Relaxed structures from a DFT study of Al(CH3)3 adsorbed on Al-terminated θ-CuAl2(001) precovered with 2.2 hfac per nm²

They can include metastable forms and reference structures, such as a clean host or a free molecule. Learned potentials proposed many of the starting structures, and made any amorphous part.

A slab (Al81C23Cu30F24H13O8), relaxed in rev-vdW-DF2 with the first 60 atoms held:
179
Lattice="13.5152 0 0 0 13.5152 0 0 0 30" pbc="T T F"
Al 2.275 0.068 6
Al 5.474 0.428 6
Al 13.447 2.275 6
Al 3.131 2.635 6
Al 7.681 2.771 6
Al 10.88 3.131 6
Al 5.338 4.978 6
Al 8.537 5.338 6
Al 13.087 5.474 6
Al 2.771 5.834 6
Al 10.744 7.681 6
Al 0.428 8.041 6
Al 4.978 8.177 6
Al 8.177 8.537 6
Al 2.635 10.384 6
Al 5.834 10.744 6
Al 10.384 10.88 6
Al 0.068 11.24 6
Al 8.041 13.087 6
Al 11.24 13.447 6
Cu 0 0 7.218
Cu 9.461 1.352 7.218
Cu 5.406 2.703 7.218
Cu 1.352 4.055 7.218
Cu 10.812 5.406 7.218
Cu 6.758 6.758 7.218
Cu 2.703 8.109 7.218
Cu 12.164 9.461 7.218
Cu 8.109 10.812 7.218
Cu 4.055 12.164 7.218
Al 3.987 0.924 8.435
Al 7.186 1.284 8.435
Al 11.736 1.419 8.435
Al 1.419 1.779 8.435
Al 9.393 3.627 8.435
Al 12.591 3.987 8.435
Al 3.627 4.122 8.435
Al 6.826 4.482 8.435
Al 1.284 6.33 8.435
Al 4.482 6.69 8.435
Al 9.033 6.826 8.435
Al 12.232 7.186 8.435
Al 6.69 9.033 8.435
Al 9.889 9.393 8.435
Al 0.924 9.529 8.435
Al 4.122 9.889 8.435
Al 12.096 11.736 8.435
Al 1.779 12.096 8.435
Al 6.33 12.232 8.435
Al 9.529 12.591 8.435
Cu 0 0 9.653
Cu 9.461 1.352 9.653
Cu 5.406 2.703 9.653
Cu 1.352 4.055 9.653
Cu 10.812 5.406 9.653
Cu 6.758 6.758 9.653
Cu 2.703 8.109 9.653
Cu 12.164 9.461 9.653
Cu 8.109 10.812 9.653
Cu 4.055 12.164 9.653
Al 2.845 5.833 10.722
Al 8.244 8.525 10.724
Al 0.147 11.235 10.733
Al 2.3 0.057 10.848
Al 5.496 0.43 10.772
Al 13.456 2.3 10.796
Al 3.155 2.619 10.807
Al 10.925 3.142 10.782
Al 8.533 5.33 10.825
Al 8.034 13.1 10.849
Al 11.212 13.431 10.842
Al 7.695 2.788 10.863
Al 5.378 4.994 10.851
Al 13.095 5.462 10.927
Al 10.807 7.681 10.858
Al 0.425 7.995 10.855
Al 4.979 8.172 10.897
Al 2.717 10.386 10.868
Al 5.831 10.731 10.879
Al 10.364 10.871 10.912
Cu -0.001 0.036 12.129
Cu 9.489 1.402 12.135
Cu 5.455 2.756 12.071
Cu 1.403 4.084 12.094
Cu 6.769 6.743 12.149
Cu 2.721 8.183 12.144
Cu 8.11 10.821 12.109
Cu 10.875 5.453 12.172
Cu 12.155 9.47 12.156
Cu 4.085 12.143 12.214
Al 11.842 1.66 13.006
Al 1.603 1.801 13.006
Al 9.382 3.752 13.032
Al 9.09 7.086 12.964
Al 0.945 9.796 12.963
Al 12.045 11.812 13.002
Al 4.149 0.963 13.128
Al 3.688 4.276 13.066
Al 1.488 6.331 13.087
Al 6.751 9.058 13.064
Al 6.385 12.473 13.135
Al 7.224 1.508 13.313
Al 4.491 6.841 13.348
Al 1.778 12.33 13.326
Al 9.2 12.778 13.303
Al 12.737 4.082 13.399
Al 6.442 4.634 13.436
Al 12.082 7.35 13.436
Al 9.927 9.556 13.457
Al 3.79 10.072 13.524
O 7.967 3.967 14.294
O 0.085 6.564 14.309
O 5.334 9.289 14.301
O 10.629 12.113 14.277
O 7.865 12.584 14.639
O 5.212 4.31 14.82
C 7.74 2.678 15.014
C 13.202 5.326 15.037
O 11.143 7.513 14.98
C 5.006 8.025 15.028
O 2.863 10.115 15.089
C 10.32 10.892 15.09
F 10.117 2.915 15.199
F 7.388 8.023 15.247
F 2.055 5.08 15.316
F 12.699 10.83 15.307
H 1.362 0.31 15.358
H 2.891 12.775 15.4
C 8.041 11.782 15.732
H 1.228 12.008 15.651
C 1.849 12.912 15.723
C 5.468 3.419 15.811
C 8.987 2.439 15.858
C 6.583 2.678 15.922
C 0.836 4.925 15.946
C 12.034 5.508 15.925
C 11.159 6.526 15.891
C 6.205 7.745 15.919
C 3.843 8.111 15.938
C 9.117 11.01 15.944
C 2.925 9.092 15.956
C 11.513 10.802 16.027
F 9.208 1.133 16.112
F 5.702 11.659 16.095
F 8.896 5.943 16.232
F 3.274 2.621 16.271
F 0.718 3.625 16.312
F 6.246 6.463 16.322
F 0.619 8.671 16.33
H 11.908 4.741 16.691
H 3.771 7.304 16.671
C 6.907 11.901 16.71
H 6.651 1.984 16.759
C 4.362 3.267 16.82
C 9.982 6.521 16.837
F 11.519 9.707 16.787
H 9.126 10.392 16.844
C 1.779 9.045 16.937
F 11.599 11.877 16.863
F 8.988 3.075 17.05
F 6.258 8.516 17.03
F 0.94 5.648 17.084
F 9.601 7.767 17.202
F 6.815 13.17 17.204
F 3.916 4.46 17.274
F 1.529 10.285 17.485
Al 1.949 13.145 17.725
F 7.015 11.067 17.753
H 13.014 0.446 17.858
F 4.729 2.531 17.894
F 10.218 5.815 17.964
F 1.992 8.202 17.961
H 3.983 11.677 18.269
C 0.385 0.498 18.509
H 4.366 13.387 18.524
H 0.608 1.567 18.673
C 3.58 12.625 18.656
H 0.114 0.078 19.49
H 3.415 12.511 19.738

A slab (Al81C23Cu30F24H13O8), relaxed in rev-vdW-DF2 with the first 60 atoms held:
179
Lattice="13.5152 0 0 0 13.5152 0 0 0 30" pbc="T T F"
Al 2.275 0.068 6
Al 5.474 0.428 6
Al 13.447 2.275 6
Al 3.131 2.635 6
Al 7.681 2.771 6
Al 10.88 3.131 6
Al 5.338 4.978 6
Al 8.537 5.338 6
Al 13.087 5.474 6
Al 2.771 5.834 6
Al 10.744 7.681 6
Al 0.428 8.041 6
Al 4.978 8.177 6
Al 8.177 8.537 6
Al 2.635 10.384 6
Al 5.834 10.744 6
Al 10.384 10.88 6
Al 0.068 11.24 6
Al 8.041 13.087 6
Al 11.24 13.447 6
Cu 0 0 7.218
Cu 9.461 1.352 7.218
Cu 5.406 2.703 7.218
Cu 1.352 4.055 7.218
Cu 10.812 5.406 7.218
Cu 6.758 6.758 7.218
Cu 2.703 8.109 7.218
Cu 12.164 9.461 7.218
Cu 8.109 10.812 7.218
Cu 4.055 12.164 7.218
Al 3.987 0.924 8.435
Al 7.186 1.284 8.435
Al 11.736 1.42 8.435
Al 1.42 1.779 8.435
Al 9.393 3.627 8.435
Al 12.592 3.987 8.435
Al 3.627 4.122 8.435
Al 6.826 4.482 8.435
Al 1.284 6.33 8.435
Al 4.482 6.69 8.435
Al 9.033 6.826 8.435
Al 12.232 7.186 8.435
Al 6.69 9.033 8.435
Al 9.888 9.393 8.435
Al 0.924 9.529 8.435
Al 4.122 9.888 8.435
Al 12.096 11.736 8.435
Al 1.779 12.096 8.435
Al 6.33 12.232 8.435
Al 9.529 12.592 8.435
Cu 0 0 9.653
Cu 9.461 1.352 9.653
Cu 5.406 2.703 9.653
Cu 1.352 4.055 9.653
Cu 10.812 5.406 9.653
Cu 6.758 6.758 9.653
Cu 2.703 8.109 9.653
Cu 12.164 9.461 9.653
Cu 8.109 10.812 9.653
Cu 4.055 12.164 9.653
Al 2.844 5.833 10.725
Al 8.243 8.526 10.726
Al 0.149 11.239 10.723
Al 2.302 0.061 10.841
Al 5.501 0.429 10.767
Al 13.462 2.3 10.799
Al 3.157 2.624 10.816
Al 10.929 3.143 10.783
Al 8.531 5.333 10.824
Al 8.037 13.1 10.847
Al 11.214 13.433 10.845
Al 7.697 2.791 10.86
Al 5.372 4.994 10.851
Al 13.097 5.457 10.931
Al 10.806 7.681 10.856
Al 0.424 7.994 10.858
Al 4.976 8.173 10.896
Al 2.716 10.388 10.861
Al 5.831 10.73 10.877
Al 10.365 10.872 10.91
Cu 0.003 0.035 12.132
Cu 9.493 1.405 12.135
Cu 5.455 2.751 12.065
Cu 1.413 4.08 12.104
Cu 6.764 6.749 12.15
Cu 2.715 8.189 12.145
Cu 8.112 10.819 12.109
Cu 10.876 5.452 12.174
Cu 12.158 9.471 12.15
Cu 4.09 12.141 12.211
Al 0.947 9.831 12.948
Al 11.844 1.664 13.01
Al 1.599 1.793 13.018
Al 9.373 3.756 13.029
Al 9.086 7.085 12.962
Al 12.053 11.808 12.995
Al 4.152 0.956 13.122
Al 3.699 4.263 13.104
Al 1.487 6.332 13.085
Al 6.738 9.065 13.063
Al 6.393 12.472 13.129
Al 7.228 1.506 13.304
Al 4.48 6.847 13.346
Al 9.217 12.776 13.294
Al 12.743 4.086 13.407
Al 6.438 4.638 13.42
Al 12.078 7.354 13.431
Al 1.805 12.377 13.352
Al 9.932 9.55 13.451
Al 3.78 10.073 13.52
O 7.951 3.972 14.291
O 0.083 6.576 14.305
O 5.323 9.293 14.308
O 10.642 12.104 14.272
O 7.887 12.595 14.63
O 5.169 4.276 14.783
C 7.728 2.682 15.005
C 13.203 5.342 15.041
O 11.147 7.53 14.978
C 4.991 8.032 15.035
O 2.848 10.123 15.09
C 10.328 10.883 15.081
F 10.101 2.929 15.206
F 2.056 5.11 15.329
F 7.373 8.027 15.251
F 12.708 10.807 15.316
H 2.921 12.634 15.42
H 1.144 12.093 15.528
H 1.57 0.367 15.607
C 8.054 11.786 15.717
C 5.429 3.376 15.773
C 1.902 12.852 15.773
C 8.968 2.452 15.86
C 6.559 2.663 15.896
C 12.031 5.523 15.924
C 11.157 6.542 15.888
C 6.194 7.728 15.915
C 9.122 11.003 15.93
C 0.836 4.96 15.959
C 3.837 8.128 15.954
C 2.917 9.11 15.965
C 11.514 10.795 16.027
F 5.714 11.681 16.038
F 9.193 1.149 16.123
F 3.213 2.626 16.154
F 8.893 5.956 16.217
F 6.234 6.433 16.279
F 0.62 8.631 16.337
F 0.72 3.671 16.351
H 6.625 1.964 16.731
H 11.901 4.754 16.687
H 3.767 7.326 16.691
C 6.911 11.897 16.683
C 4.308 3.195 16.759
C 9.975 6.534 16.828
F 11.513 9.707 16.799
H 9.12 10.377 16.825
F 11.596 11.877 16.849
C 1.762 9.04 16.928
F 8.957 3.096 17.048
F 0.937 5.709 17.082
F 6.248 8.461 17.052
F 9.59 7.779 17.193
F 6.822 13.154 17.205
F 3.894 4.373 17.284
F 1.436 10.317 17.45
F 6.994 11.036 17.705
F 4.64 2.382 17.786
Al 2 12.515 17.774
F 10.207 5.827 17.955
F 1.989 8.264 17.991
H 13.183 0.08 18.149
H 4.221 11.262 18.16
H 4.413 12.982 18.533
C 3.719 12.13 18.613
C 0.412 13.076 18.77
H 13.418 12.218 19.238
H 0.701 0.241 19.588
H 3.588 11.917 19.686

A slab (Al80C20Cu30F24H4O8), relaxed in rev-vdW-DF2 with the first 60 atoms held:
166
Lattice="13.5152 0 0 0 13.5152 0 0 0 30" pbc="T T F"
Al 2.275 0.068 6
Al 5.474 0.428 6
Al 13.447 2.275 6
Al 3.131 2.635 6
Al 7.681 2.771 6
Al 10.88 3.131 6
Al 5.338 4.978 6
Al 8.537 5.338 6
Al 13.087 5.474 6
Al 2.771 5.834 6
Al 10.744 7.681 6
Al 0.428 8.041 6
Al 4.978 8.177 6
Al 8.177 8.537 6
Al 2.635 10.384 6
Al 5.834 10.744 6
Al 10.384 10.88 6
Al 0.068 11.24 6
Al 8.041 13.087 6
Al 11.24 13.447 6
Cu 0 0 7.218
Cu 9.461 1.352 7.218
Cu 5.406 2.703 7.218
Cu 1.352 4.055 7.218
Cu 10.812 5.406 7.218
Cu 6.758 6.758 7.218
Cu 2.703 8.109 7.218
Cu 12.164 9.461 7.218
Cu 8.109 10.812 7.218
Cu 4.055 12.164 7.218
Al 3.987 0.924 8.435
Al 7.186 1.284 8.435
Al 11.736 1.419 8.435
Al 1.419 1.779 8.435
Al 9.393 3.627 8.435
Al 12.591 3.987 8.435
Al 3.627 4.122 8.435
Al 6.826 4.482 8.435
Al 1.284 6.33 8.435
Al 4.482 6.69 8.435
Al 9.033 6.826 8.435
Al 12.232 7.186 8.435
Al 6.69 9.033 8.435
Al 9.889 9.393 8.435
Al 0.924 9.529 8.435
Al 4.122 9.889 8.435
Al 12.096 11.736 8.435
Al 1.779 12.096 8.435
Al 6.33 12.232 8.435
Al 9.529 12.591 8.435
Cu 0 0 9.653
Cu 9.461 1.352 9.653
Cu 5.406 2.703 9.653
Cu 1.352 4.055 9.653
Cu 10.812 5.406 9.653
Cu 6.758 6.758 9.653
Cu 2.703 8.109 9.653
Cu 12.164 9.461 9.653
Cu 8.109 10.812 9.653
Cu 4.055 12.164 9.653
Al 5.32 5.022 10.715
Al 2.807 5.855 10.728
Al 8.261 8.527 10.713
Al 2.285 0.085 10.8
Al 5.504 0.435 10.792
Al 13.404 2.314 10.769
Al 3.118 2.619 10.825
Al 8.547 5.304 10.847
Al 0.425 7.985 10.832
Al 0.127 11.226 10.766
Al 11.19 13.432 10.846
Al 7.682 2.768 10.889
Al 10.835 3.169 10.889
Al 13.081 5.45 10.935
Al 10.821 7.668 10.872
Al 5.002 8.187 10.912
Al 2.713 10.379 10.877
Al 5.849 10.732 10.878
Al 10.374 10.869 10.909
Al 8.05 13.102 10.865
Cu 13.463 0.022 12.109
Cu 5.374 2.759 12.063
Cu 1.401 4.087 12.089
Cu 6.815 6.789 12.103
Cu 8.119 10.861 12.112
Cu 9.448 1.424 12.174
Cu 10.862 5.417 12.186
Cu 2.781 8.153 12.156
Cu 12.167 9.459 12.17
Cu 4.096 12.156 12.161
Al 3.721 4.378 12.926
Al 11.846 1.65 13.028
Al 9.127 7.062 12.993
Al 0.972 9.679 13.007
Al 3.979 0.955 13.111
Al 1.434 1.793 13.093
Al 6.724 4.565 13.052
Al 1.443 6.361 13.064
Al 6.907 9.037 13.122
Al 12.047 11.797 13.064
Al 1.749 12.2 13.093
Al 6.365 12.458 13.147
Al 7.072 1.507 13.322
Al 9.649 3.7 13.448
Al 12.814 4.077 13.443
Al 4.618 6.805 13.39
Al 12.05 7.327 13.445
Al 9.916 9.573 13.428
Al 3.948 10.073 13.45
Al 9.156 12.848 13.381
O 7.953 3.925 14.307
O 0.07 6.595 14.307
O 5.457 9.288 14.297
O 10.599 12.122 14.281
O 7.862 12.603 14.722
O 11.028 7.366 14.939
C 7.517 2.678 15.009
O 10.488 3.173 14.956
C 5.07 8.045 15.031
O 2.979 10.2 14.967
C 13.264 5.353 15.073
C 10.312 10.881 15.067
F 12.691 10.969 15.216
F 5.469 3.897 15.32
F 2.148 5.276 15.262
F 7.446 7.957 15.285
C 9.884 2.334 15.815
C 8.049 11.754 15.776
C 8.567 2.065 15.855
C 6.358 3.039 15.933
C 0.962 5.016 15.937
C 11.164 6.448 15.919
C 6.243 7.687 15.931
C 3.898 8.209 15.92
C 3.01 9.217 15.881
C 9.121 10.965 15.941
F 11.837 1.008 16.01
C 12.129 5.52 15.999
C 11.527 10.763 15.975
F 0.706 8.805 16.174
F 5.714 11.645 16.167
F 5.661 1.932 16.279
F 0.973 3.707 16.272
F 8.918 5.839 16.304
F 6.229 6.381 16.251
H 8.207 1.344 16.589
F 11.63 9.576 16.571
C 10.863 1.655 16.738
H 3.787 7.446 16.693
H 12.08 4.797 16.813
C 1.834 9.25 16.825
H 9.141 10.31 16.816
C 6.927 11.833 16.777
C 10.013 6.42 16.891
F 11.576 11.711 16.934
F 6.727 3.657 17.075
F 1.055 5.726 17.08
F 6.308 8.384 17.083
F 9.627 7.664 17.273
F 1.564 10.503 17.253
F 6.87 13.066 17.351
F 10.288 0.743 17.542
F 11.52 2.547 17.524
F 7.04 10.931 17.764
F 1.999 8.462 17.905
F 10.281 5.71 18.005
